Relaxed structures from a DFT study of Se on C's site at the coherent twin boundary on (111) in C (Fd-3m)

They can include metastable forms and reference structures, such as a clean host or a free molecule. Learned potentials proposed many of the starting structures, and made any amorphous part.

A guest at one site (C431Se), relaxed in r2SCAN:
432
Lattice="7.5515 -4.3599 0 0 8.7197 0 0 0 37.0507" pbc="T T T"
Se 0.001 8.54 0.096
C 3.767 -2.151 1.522
C 2.517 0.037 1.543
C 5.038 0.031 1.521
C 3.785 2.209 1.522
C 6.324 2.229 1.5
C 0 4.385 1.518
C 2.514 4.391 1.521
C 5.035 4.396 1.543
C 1.228 6.589 1.5
C 6.286 -2.139 1.554
C 1.266 2.221 1.554
C 0 0.16 1.909
C 3.776 -0.692 2.045
C 6.29 -0.686 2.048
C 5.046 1.498 2.029
C 1.263 3.674 2.048
C 3.777 3.668 2.045
C 0 5.853 2.028
C 2.507 5.858 2.029
C 5.028 -2.868 2.052
C 1.264 -0.663 2.135
C 2.524 1.492 2.052
C 6.288 3.696 2.135
C 0 1.565 2.17
C 5.031 -2.859 3.603
C 1.276 -0.683 3.645
C 3.778 -0.684 3.596
C 6.293 -0.674 3.603
C 2.522 1.501 3.603
C 5.039 1.501 3.589
C 1.26 3.685 3.603
C 3.774 3.676 3.596
C 6.276 3.677 3.645
C 0 5.86 3.588
C 2.513 5.861 3.589
C 0 1.56 3.677
C 6.287 -3.571 4.146
C 2.527 -1.411 4.129
C 5.035 -1.406 4.113
C 1.265 0.789 4.146
C 3.78 0.772 4.107
C 6.293 0.777 4.107
C 5.026 2.949 4.129
C 2.518 2.954 4.113
C 1.259 5.137 4.107
C 3.772 5.132 4.107
C 0 7.31 4.128
C 0 2.984 4.157
C 6.288 -3.582 5.671
C 2.525 -1.412 5.663
C 5.035 -1.407 5.657
C 1.264 0.778 5.671
C 3.779 0.771 5.653
C 6.293 0.775 5.655
C 5.028 2.948 5.663
C 0 2.972 5.68
C 2.517 2.953 5.657
C 1.259 5.135 5.655
C 3.774 5.131 5.653
C 0 7.309 5.662
C 3.778 -2.138 6.173
C 6.292 -2.129 6.181
C 0 0.046 6.175
C 2.522 0.044 6.174
C 5.035 0.045 6.168
C 1.26 2.231 6.181
C 3.774 2.222 6.173
C 6.291 2.223 6.172
C 0 4.414 6.181
C 2.517 4.405 6.168
C 5.031 4.404 6.174
C 1.261 6.583 6.172
C 3.778 -2.141 7.709
C 6.292 -2.137 7.713
C 0 0.04 7.71
C 2.52 0.04 7.709
C 5.035 0.041 7.708
C 1.26 2.223 7.713
C 3.774 2.218 7.709
C 6.292 2.22 7.709
C 0 4.407 7.714
C 2.517 4.4 7.708
C 5.032 4.399 7.709
C 1.26 6.579 7.709
C 5.035 -2.868 8.227
C 1.26 -0.688 8.224
C 3.777 -0.689 8.225
C 6.293 -0.685 8.227
C 0 1.493 8.226
C 2.518 1.492 8.227
C 5.034 1.492 8.225
C 1.259 3.675 8.227
C 3.775 3.671 8.225
C 6.292 3.672 8.224
C 0 5.854 8.228
C 2.518 5.851 8.225
C 5.035 -2.874 9.787
C 1.259 -0.694 9.786
C 3.777 -0.695 9.787
C 6.293 -0.693 9.788
C 0 1.486 9.787
C 2.518 1.485 9.787
C 5.034 1.486 9.787
C 1.259 3.667 9.788
C 3.775 3.665 9.787
C 6.293 3.666 9.786
C 0 5.847 9.788
C 2.518 5.845 9.787
C 3.776 -2.149 10.303
C 6.293 -2.149 10.303
C 0 0.031 10.302
C 2.518 0.031 10.303
C 5.035 0.031 10.303
C 1.259 2.211 10.303
C 3.776 2.211 10.303
C 6.293 2.211 10.303
C 0 4.392 10.304
C 2.518 4.391 10.303
C 5.034 4.39 10.303
C 1.259 6.571 10.303
C 3.776 -2.155 11.839
C 6.293 -2.155 11.839
C 0 0.025 11.838
C 2.518 0.025 11.839
C 5.035 0.025 11.839
C 1.259 2.205 11.839
C 3.776 2.205 11.839
C 6.293 2.205 11.839
C 0 4.385 11.839
C 2.518 4.385 11.839
C 5.035 4.385 11.839
C 1.259 6.565 11.839
C 6.293 -3.61 12.351
C 2.518 -1.43 12.351
C 5.035 -1.43 12.351
C 1.259 0.75 12.351
C 3.776 0.75 12.351
C 6.293 0.75 12.351
C 0 2.93 12.351
C 2.518 2.93 12.351
C 5.035 2.93 12.351
C 1.259 5.11 12.351
C 3.776 5.11 12.351
C 0 7.29 12.351
C 6.293 -3.615 13.888
C 2.518 -1.435 13.888
C 5.035 -1.435 13.888
C 1.259 0.745 13.888
C 3.776 0.745 13.888
C 6.293 0.745 13.888
C 0 2.924 13.888
C 2.518 2.924 13.888
C 5.035 2.924 13.888
C 1.259 5.104 13.888
C 3.776 5.104 13.888
C 0 7.284 13.888
C 5.035 -2.89 14.4
C 1.259 -0.71 14.4
C 3.776 -0.71 14.4
C 6.293 -0.71 14.4
C 0 1.469 14.4
C 2.518 1.469 14.4
C 5.035 1.469 14.4
C 1.259 3.649 14.4
C 3.776 3.649 14.4
C 6.293 3.649 14.4
C 0 5.829 14.4
C 2.518 5.829 14.4
C 5.035 -2.896 15.937
C 1.259 -0.716 15.937
C 3.776 -0.716 15.937
C 6.293 -0.716 15.937
C 0 1.464 15.937
C 2.518 1.464 15.937
C 5.035 1.464 15.937
C 1.259 3.644 15.937
C 3.776 3.644 15.937
C 6.293 3.644 15.937
C 0 5.824 15.937
C 2.518 5.824 15.937
C 3.776 -2.171 16.449
C 6.293 -2.171 16.449
C 0 0.009 16.449
C 2.518 0.009 16.449
C 5.035 0.009 16.449
C 1.259 2.189 16.449
C 3.776 2.189 16.449
C 6.293 2.189 16.449
C 0 4.369 16.449
C 2.518 4.369 16.449
C 5.035 4.369 16.449
C 1.259 6.549 16.449
C 3.776 -2.177 17.986
C 6.293 -2.177 17.986
C 0 0.003 17.986
C 2.518 0.003 17.986
C 5.035 0.003 17.986
C 1.259 2.183 17.986
C 3.776 2.183 17.986
C 6.293 2.183 17.986
C 0 4.363 17.986
C 2.518 4.363 17.986
C 5.035 4.363 17.986
C 1.259 6.543 17.986
C 6.293 -3.632 18.499
C 2.518 -1.452 18.499
C 5.035 -1.452 18.499
C 1.259 0.728 18.499
C 3.776 0.728 18.499
C 6.293 0.728 18.499
C 0 2.908 18.499
C 2.518 2.908 18.499
C 5.035 2.908 18.499
C 1.259 5.088 18.499
C 3.776 5.088 18.499
C 0 7.268 18.499
C 5.035 -1.457 20.036
C 1.259 0.722 20.036
C 3.776 0.722 20.036
C 6.293 0.722 20.036
C 0 2.902 20.036
C 2.518 2.902 20.036
C 5.035 2.902 20.036
C 1.259 5.082 20.036
C 3.776 5.082 20.036
C 6.293 5.082 20.036
C 0 7.262 20.036
C 2.518 7.262 20.036
C 3.776 -0.733 20.548
C 6.293 -0.733 20.548
C 0 1.447 20.548
C 2.518 1.447 20.548
C 5.035 1.447 20.548
C 1.259 3.627 20.548
C 3.776 3.627 20.548
C 6.293 3.627 20.548
C 0 5.807 20.548
C 2.518 5.807 20.548
C 5.035 5.807 20.548
C 1.259 7.987 20.548
C 3.776 -0.738 22.085
C 6.293 -0.738 22.085
C 0 1.442 22.085
C 2.518 1.442 22.085
C 5.035 1.442 22.085
C 1.259 3.622 22.085
C 3.776 3.622 22.085
C 6.293 3.622 22.085
C 0 5.802 22.085
C 2.518 5.802 22.085
C 5.035 5.802 22.085
C 1.259 7.982 22.085
C 6.293 -2.193 22.597
C 2.518 -0.013 22.597
C 5.035 -0.013 22.597
C 1.259 2.167 22.597
C 3.776 2.167 22.597
C 6.293 2.167 22.597
C 0 4.347 22.597
C 2.518 4.347 22.597
C 5.035 4.347 22.597
C 1.259 6.527 22.597
C 3.776 6.527 22.597
C 0 8.706 22.597
C 6.293 -2.199 24.134
C 2.518 -0.019 24.134
C 5.035 -0.019 24.134
C 1.259 2.161 24.134
C 3.776 2.161 24.134
C 6.293 2.161 24.134
C 0 4.341 24.134
C 2.518 4.341 24.134
C 5.035 4.341 24.134
C 1.259 6.521 24.134
C 3.776 6.521 24.134
C 0 8.701 24.134
C 5.035 -1.474 24.646
C 1.259 0.706 24.646
C 3.776 0.706 24.646
C 6.293 0.706 24.646
C 0 2.886 24.646
C 2.518 2.886 24.646
C 5.035 2.886 24.646
C 1.259 5.066 24.646
C 3.776 5.066 24.646
C 6.293 5.066 24.646
C 0 7.246 24.646
C 2.518 7.246 24.646
C 5.035 -1.48 26.182
C 1.259 0.7 26.182
C 3.776 0.7 26.182
C 6.293 0.7 26.182
C 0 2.88 26.182
C 2.518 2.88 26.182
C 5.035 2.88 26.182
C 1.259 5.06 26.182
C 3.776 5.06 26.182
C 6.293 5.06 26.182
C 0 7.24 26.182
C 2.518 7.24 26.182
C 3.776 -0.754 26.698
C 6.293 -0.755 26.698
C 0 1.424 26.697
C 2.518 1.425 26.698
C 5.035 1.425 26.698
C 1.259 3.605 26.698
C 3.776 3.605 26.698
C 6.293 3.605 26.698
C 0 5.785 26.698
C 2.518 5.785 26.698
C 5.035 5.785 26.698
C 1.259 7.965 26.698
C 3.777 -0.761 28.26
C 6.293 -0.762 28.258
C 0 1.417 28.258
C 2.518 1.419 28.26
C 5.035 1.419 28.259
C 1.259 3.598 28.258
C 3.776 3.599 28.26
C 6.293 3.599 28.26
C 0 5.779 28.259
C 2.518 5.779 28.259
C 5.035 5.779 28.26
C 1.259 7.959 28.26
C 5.035 -1.489 28.776
C 1.259 0.69 28.776
C 3.777 0.691 28.776
C 6.293 0.69 28.774
C 0 2.867 28.772
C 2.517 2.87 28.776
C 5.034 2.871 28.775
C 1.26 5.05 28.774
C 3.776 5.051 28.776
C 6.293 5.05 28.776
C 0 7.231 28.776
C 2.518 7.231 28.775
C 5.035 -1.495 30.313
C 1.26 0.685 30.312
C 3.777 0.687 30.312
C 6.293 0.683 30.308
C 0 2.86 30.306
C 2.518 2.865 30.313
C 5.034 2.866 30.31
C 1.26 5.043 30.308
C 3.775 5.046 30.312
C 6.293 5.045 30.312
C 0 7.225 30.312
C 2.519 7.226 30.31
C 6.293 -2.225 30.825
C 2.52 -0.041 30.824
C 5.035 -0.043 30.825
C 1.259 2.135 30.825
C 3.777 2.139 30.825
C 6.291 2.137 30.82
C 0 4.306 30.813
C 2.518 4.317 30.825
C 5.033 4.319 30.824
C 1.261 6.496 30.82
C 3.776 6.499 30.825
C 0 8.678 30.826
C 0 4.296 32.34
C 6.292 -2.228 32.366
C 2.521 -0.044 32.362
C 5.035 -0.047 32.364
C 1.261 2.132 32.366
C 3.778 2.137 32.364
C 6.292 2.127 32.353
C 2.518 4.313 32.364
C 5.031 4.316 32.362
C 1.261 6.487 32.353
C 3.775 6.496 32.364
C 0 8.674 32.366
C 0 5.734 32.834
C 3.777 -0.77 32.88
C 6.293 -0.781 32.873
C 0 1.406 32.885
C 2.523 1.41 32.877
C 5.034 1.406 32.876
C 1.26 3.579 32.873
C 3.775 3.59 32.88
C 6.288 3.586 32.869
C 2.518 5.766 32.876
C 5.029 5.77 32.877
C 1.265 7.946 32.869
C 0 5.718 34.337
C 3.778 -0.768 34.426
C 6.29 -0.779 34.418
C 0 1.412 34.435
C 2.529 1.413 34.416
C 5.036 1.405 34.418
C 1.263 3.581 34.418
C 3.775 3.592 34.426
C 6.287 3.575 34.402
C 2.517 5.765 34.418
C 5.024 5.773 34.416
C 1.265 7.935 34.402
C 0 7.142 34.826
C 5.032 -1.493 34.944
C 1.274 0.69 34.929
C 3.782 0.687 34.943
C 6.291 0.663 34.915
C 0 2.865 34.946
C 2.521 2.867 34.944
C 5.032 2.865 34.933
C 1.262 5.023 34.915
C 3.77 5.047 34.944
C 6.278 5.05 34.929
C 2.52 7.224 34.933
C 0 6.933 36.24
C 5.02 -1.466 36.504
C 3.802 0.705 36.502
C 6.282 0.662 36.477
C 1.389 0.77 36.459
C 0 2.879 36.5
C 2.532 2.894 36.504
C 5.039 2.878 36.479
C 1.27 5.022 36.477
C 3.75 5.065 36.502
C 6.164 5.13 36.459
C 2.513 7.238 36.479
C 6.277 -2.174 37.029
C 2.554 -0.011 37.021
C 5.035 -0.024 37.013
C 6.292 2.095 36.95
C 1.275 2.186 37.029
C 3.786 2.167 37.017
C 0 4.331 37.01
C 2.517 4.336 37.013
C 4.998 4.349 37.021
C 1.261 6.455 36.95
C 3.766 6.527 37.017

A guest at one site (C431Se), relaxed in r2SCAN:
432
Lattice="7.5515 -4.3599 0 0 8.7197 0 0 0 37.0507" pbc="T T T"
C 3.767 -2.175 1.521
C 6.277 -2.172 1.522
C 2.534 0.01 1.522
C 5.035 0 1.521
C 1.276 2.188 1.522
C 3.786 2.185 1.521
C 6.295 2.161 1.522
C 0.001 4.349 1.521
C 2.518 4.359 1.521
C 5.02 4.37 1.522
C 1.258 6.521 1.522
C 0.001 0 1.618
C 5.027 -2.902 2.038
C 1.271 -0.734 2.042
C 3.778 -0.725 2.04
C 6.291 -0.726 2.04
C 0.001 1.466 2.042
C 2.527 1.458 2.038
C 5.036 1.451 2.04
C 1.262 3.633 2.04
C 3.775 3.635 2.04
C 6.283 3.626 2.042
C 0.001 5.803 2.038
C 2.517 5.81 2.04
C 5.032 -2.905 3.58
C 1.268 -0.732 3.583
C 3.778 -0.727 3.581
C 6.293 -0.726 3.581
C 0.001 1.463 3.583
C 2.521 1.455 3.58
C 5.035 1.452 3.581
C 1.26 3.634 3.581
C 3.775 3.633 3.581
C 6.285 3.628 3.583
C 0.001 5.809 3.58
C 2.519 5.812 3.581
C 6.292 -3.632 4.091
C 2.522 -1.456 4.097
C 5.035 -1.453 4.095
C 1.262 0.728 4.091
C 3.777 0.726 4.095
C 6.293 0.726 4.095
C 0.001 2.91 4.097
C 2.518 2.907 4.095
C 5.032 2.904 4.097
C 1.26 5.086 4.095
C 3.776 5.086 4.095
C 0.001 7.263 4.091
C 6.293 -3.633 5.633
C 2.52 -1.455 5.636
C 5.035 -1.453 5.635
C 1.26 0.727 5.633
C 3.777 0.726 5.635
C 6.294 0.726 5.635
C 0.001 2.908 5.636
C 2.518 2.906 5.635
C 5.034 2.905 5.636
C 1.26 5.086 5.635
C 3.777 5.086 5.635
C 0.001 7.266 5.633
C 3.777 -2.181 6.149
C 6.294 -2.18 6.148
C 0.001 0 6.146
C 2.518 0 6.148
C 5.035 0 6.149
C 1.26 2.18 6.148
C 3.776 2.179 6.149
C 6.294 2.179 6.148
C 0.001 4.36 6.149
C 2.518 4.36 6.149
C 5.035 4.359 6.148
C 1.26 6.539 6.148
C 3.777 -2.18 7.688
C 6.294 -2.18 7.687
C 0.001 0 7.686
C 2.518 0 7.687
C 5.035 0 7.687
C 1.26 2.179 7.687
C 3.776 2.179 7.688
C 6.294 2.18 7.687
C 0.001 4.36 7.688
C 2.518 4.36 7.687
C 5.035 4.36 7.687
C 1.259 6.54 7.687
C 5.035 -2.907 8.204
C 1.259 -0.727 8.203
C 3.777 -0.727 8.204
C 6.294 -0.727 8.204
C 0.001 1.453 8.203
C 2.518 1.453 8.204
C 5.035 1.453 8.204
C 1.26 3.633 8.204
C 3.777 3.633 8.204
C 6.294 3.633 8.203
C 0.001 5.813 8.204
C 2.518 5.813 8.204
C 5.035 -2.907 9.768
C 1.259 -0.727 9.768
C 3.777 -0.727 9.768
C 6.294 -0.727 9.768
C 0.001 1.453 9.768
C 2.518 1.453 9.768
C 5.035 1.453 9.768
C 1.26 3.633 9.768
C 3.777 3.633 9.768
C 6.294 3.633 9.768
C 0.001 5.813 9.768
C 2.518 5.813 9.768
C 3.777 -2.18 10.285
C 6.294 -2.18 10.285
C 0.001 0 10.285
C 2.518 0 10.285
C 5.035 0 10.285
C 1.26 2.18 10.285
C 3.777 2.18 10.285
C 6.294 2.18 10.285
C 0.001 4.36 10.285
C 2.518 4.36 10.285
C 5.035 4.36 10.285
C 1.26 6.54 10.285
C 3.777 -2.18 11.824
C 6.294 -2.18 11.824
C 0.001 0 11.824
C 2.518 0 11.824
C 5.035 0 11.824
C 1.26 2.18 11.824
C 3.777 2.18 11.824
C 6.294 2.18 11.824
C 0.001 4.36 11.824
C 2.518 4.36 11.824
C 5.035 4.36 11.824
C 1.26 6.54 11.824
C 6.294 -3.634 12.337
C 2.518 -1.454 12.337
C 5.035 -1.454 12.337
C 1.26 0.726 12.337
C 3.777 0.726 12.337
C 6.294 0.726 12.337
C 0.001 2.906 12.337
C 2.518 2.906 12.337
C 5.035 2.906 12.337
C 1.26 5.086 12.337
C 3.777 5.086 12.337
C 0.001 7.266 12.337
C 6.294 -3.634 13.877
C 2.518 -1.454 13.877
C 5.035 -1.454 13.877
C 1.26 0.726 13.877
C 3.777 0.726 13.877
C 6.294 0.726 13.877
C 0.001 2.906 13.877
C 2.518 2.906 13.877
C 5.035 2.906 13.877
C 1.26 5.086 13.877
C 3.777 5.086 13.877
C 0.001 7.266 13.877
C 5.035 -2.907 14.39
C 1.26 -0.727 14.39
C 3.777 -0.727 14.39
C 6.294 -0.727 14.39
C 0.001 1.453 14.39
C 2.518 1.453 14.39
C 5.035 1.453 14.39
C 1.26 3.633 14.39
C 3.777 3.633 14.39
C 6.294 3.633 14.39
C 0.001 5.813 14.39
C 2.518 5.813 14.39
C 5.035 -2.907 15.931
C 1.26 -0.727 15.931
C 3.777 -0.727 15.931
C 6.294 -0.727 15.931
C 0.001 1.453 15.931
C 2.518 1.453 15.931
C 5.035 1.453 15.931
C 1.26 3.633 15.931
C 3.777 3.633 15.931
C 6.294 3.633 15.931
C 0.001 5.813 15.931
C 2.518 5.813 15.931
C 3.777 -2.18 16.444
C 6.294 -2.18 16.444
C 0.001 0 16.444
C 2.518 0 16.444
C 5.035 0 16.444
C 1.26 2.18 16.444
C 3.777 2.18 16.444
C 6.294 2.18 16.444
C 0.001 4.36 16.444
C 2.518 4.36 16.444
C 5.035 4.36 16.444
C 1.26 6.539 16.444
C 3.777 -2.18 17.984
C 6.294 -2.18 17.984
C 0.001 0 17.984
C 2.518 0 17.984
C 5.035 0 17.984
C 1.26 2.18 17.984
C 3.777 2.18 17.984
C 6.294 2.18 17.984
C 0.001 4.36 17.984
C 2.518 4.36 17.984
C 5.035 4.36 17.984
C 1.26 6.539 17.984
C 6.294 -3.634 18.497
C 2.518 -1.454 18.497
C 5.035 -1.454 18.497
C 1.26 0.726 18.497
C 3.777 0.726 18.497
C 6.294 0.726 18.497
C 0.001 2.906 18.497
C 2.518 2.906 18.497
C 5.035 2.906 18.497
C 1.26 5.086 18.497
C 3.777 5.086 18.497
C 0.001 7.266 18.497
C 6.294 -3.634 20.037
C 2.518 -1.454 20.037
C 5.035 -1.454 20.037
C 1.26 0.726 20.037
C 3.777 0.726 20.037
C 6.294 0.726 20.037
C 0.001 2.906 20.037
C 2.518 2.906 20.037
C 5.035 2.906 20.037
C 1.26 5.086 20.037
C 3.777 5.086 20.037
C 0.001 7.266 20.037
C 5.035 -2.907 20.551
C 1.26 -0.727 20.551
C 3.777 -0.727 20.551
C 6.294 -0.727 20.551
C 0.001 1.453 20.551
C 2.518 1.453 20.551
C 5.035 1.453 20.551
C 1.26 3.633 20.551
C 3.777 3.633 20.551
C 6.294 3.633 20.551
C 0.001 5.813 20.551
C 2.518 5.813 20.551
C 5.035 -2.907 22.091
C 1.26 -0.727 22.091
C 3.777 -0.727 22.091
C 6.294 -0.727 22.091
C 0.001 1.453 22.091
C 2.518 1.453 22.091
C 5.035 1.453 22.091
C 1.26 3.633 22.091
C 3.777 3.633 22.091
C 6.294 3.633 22.091
C 0.001 5.813 22.091
C 2.518 5.813 22.091
C 3.777 -2.18 22.604
C 6.294 -2.18 22.604
C 0.001 0 22.604
C 2.518 0 22.604
C 5.035 0 22.604
C 1.26 2.18 22.604
C 3.777 2.18 22.604
C 6.294 2.18 22.604
C 0.001 4.36 22.604
C 2.518 4.36 22.604
C 5.035 4.36 22.604
C 1.26 6.539 22.604
C 3.777 -2.18 24.144
C 6.294 -2.18 24.144
C 0.001 0 24.144
C 2.518 0 24.144
C 5.035 0 24.144
C 1.26 2.18 24.144
C 3.777 2.18 24.144
C 6.294 2.18 24.144
C 0.001 4.36 24.144
C 2.518 4.36 24.144
C 5.035 4.36 24.144
C 1.26 6.539 24.144
C 6.294 -3.634 24.658
C 2.518 -1.454 24.658
C 5.035 -1.454 24.658
C 1.26 0.726 24.658
C 3.777 0.726 24.658
C 6.294 0.726 24.658
C 0.001 2.906 24.658
C 2.518 2.906 24.658
C 5.035 2.906 24.658
C 1.26 5.086 24.658
C 3.777 5.086 24.658
C 0.001 7.266 24.658
C 6.294 -3.634 26.196
C 2.518 -1.454 26.196
C 5.035 -1.454 26.196
C 1.26 0.726 26.196
C 3.777 0.726 26.196
C 6.294 0.726 26.196
C 0.001 2.906 26.196
C 2.518 2.906 26.196
C 5.035 2.906 26.196
C 1.26 5.086 26.196
C 3.777 5.086 26.196
C 0.001 7.266 26.196
C 5.036 -2.907 26.713
C 1.259 -0.727 26.713
C 3.777 -0.727 26.713
C 6.294 -0.727 26.713
C 0.001 1.453 26.713
C 2.518 1.453 26.713
C 5.035 1.453 26.713
C 1.26 3.633 26.713
C 3.777 3.633 26.713
C 6.294 3.633 26.713
C 0.001 5.813 26.713
C 2.518 5.813 26.713
C 5.036 -2.907 28.278
C 1.259 -0.727 28.277
C 3.777 -0.727 28.277
C 6.294 -0.727 28.277
C 0.001 1.452 28.277
C 2.518 1.453 28.278
C 5.036 1.453 28.277
C 1.26 3.633 28.277
C 3.777 3.633 28.277
C 6.294 3.633 28.277
C 0.001 5.813 28.278
C 2.518 5.813 28.277
C 6.295 -3.634 28.795
C 2.517 -1.453 28.793
C 5.035 -1.454 28.794
C 1.259 0.726 28.795
C 3.777 0.726 28.794
C 6.294 0.726 28.794
C 0.001 2.905 28.793
C 2.518 2.906 28.794
C 5.037 2.907 28.793
C 1.26 5.086 28.794
C 3.777 5.086 28.794
C 0.001 7.267 28.795
C 6.295 -3.634 30.336
C 2.516 -1.452 30.331
C 5.035 -1.453 30.333
C 1.259 0.726 30.336
C 3.777 0.727 30.333
C 6.294 0.726 30.333
C 0.001 2.904 30.331
C 2.519 2.906 30.333
C 5.037 2.907 30.331
C 1.259 5.086 30.333
C 3.776 5.087 30.333
C 0.001 7.267 30.336
C 3.773 -2.178 30.842
C 6.294 -2.181 30.848
C 2.517 0 30.848
C 5.035 0 30.846
C 1.259 2.179 30.848
C 3.781 2.182 30.842
C 6.295 2.181 30.848
C 0.001 4.355 30.842
C 2.518 4.36 30.846
C 5.036 4.36 30.848
C 1.259 6.54 30.848
C 0.001 0 30.853
C 3.769 -2.176 32.378
C 6.291 -2.181 32.389
C 0.001 0 32.401
C 2.519 0.002 32.389
C 5.035 0 32.386
C 1.262 2.179 32.389
C 3.784 2.184 32.378
C 6.296 2.178 32.389
C 0.001 4.351 32.378
C 2.518 4.36 32.386
C 5.035 4.362 32.389
C 1.258 6.538 32.389
C 5.02 -2.898 32.889
C 1.259 -0.727 32.913
C 3.774 -0.724 32.899
C 6.293 -0.731 32.899
C 0.001 1.453 32.913
C 2.534 1.462 32.889
C 5.04 1.454 32.899
C 1.261 3.629 32.899
C 3.78 3.636 32.899
C 6.294 3.633 32.913
C 0.001 5.795 32.889
C 2.514 5.814 32.899
C 4.996 -2.884 34.413
C 3.775 -0.719 34.442
C 6.288 -0.733 34.442
C 2.557 1.476 34.413
C 5.043 1.451 34.442
C 1.266 3.627 34.442
C 3.779 3.641 34.442
C 0.001 5.768 34.413
C 2.51 5.811 34.442
C 1.267 -0.731 34.468
C 0.001 1.461 34.467
C 6.287 3.629 34.468
C 6.231 -3.597 34.946
C 1.322 0.762 34.946
C 0.001 7.194 34.946
C 2.521 -1.455 34.964
C 5.019 -1.442 34.952
C 3.795 0.734 34.952
C 6.292 0.707 34.952
C 0.001 2.909 34.964
C 2.534 2.918 34.952
C 5.033 2.905 34.964
C 1.262 5.066 34.952
C 3.759 5.094 34.952
C 6 -3.464 36.476
C 2.516 -1.452 36.504
C 5 -1.413 36.507
C 3.829 0.737 36.507
C 6.277 0.676 36.507
C 1.553 0.896 36.477
C 0.001 2.904 36.504
C 2.553 2.946 36.507
C 5.037 2.908 36.504
C 1.277 5.036 36.507
C 3.725 5.097 36.507
C 0.001 6.927 36.477
Se 0.001 -0.001 36.757
C 3.756 -2.168 37.023
C 6.226 -2.124 37.029
C 2.6 0.03 37.029
C 5.035 0 37.02
C 6.279 2.093 37.029
C 1.327 2.236 37.029
C 3.798 2.192 37.023
C 0.001 4.335 37.023
C 2.518 4.359 37.02
C 4.953 4.39 37.029
C 1.275 6.453 37.029
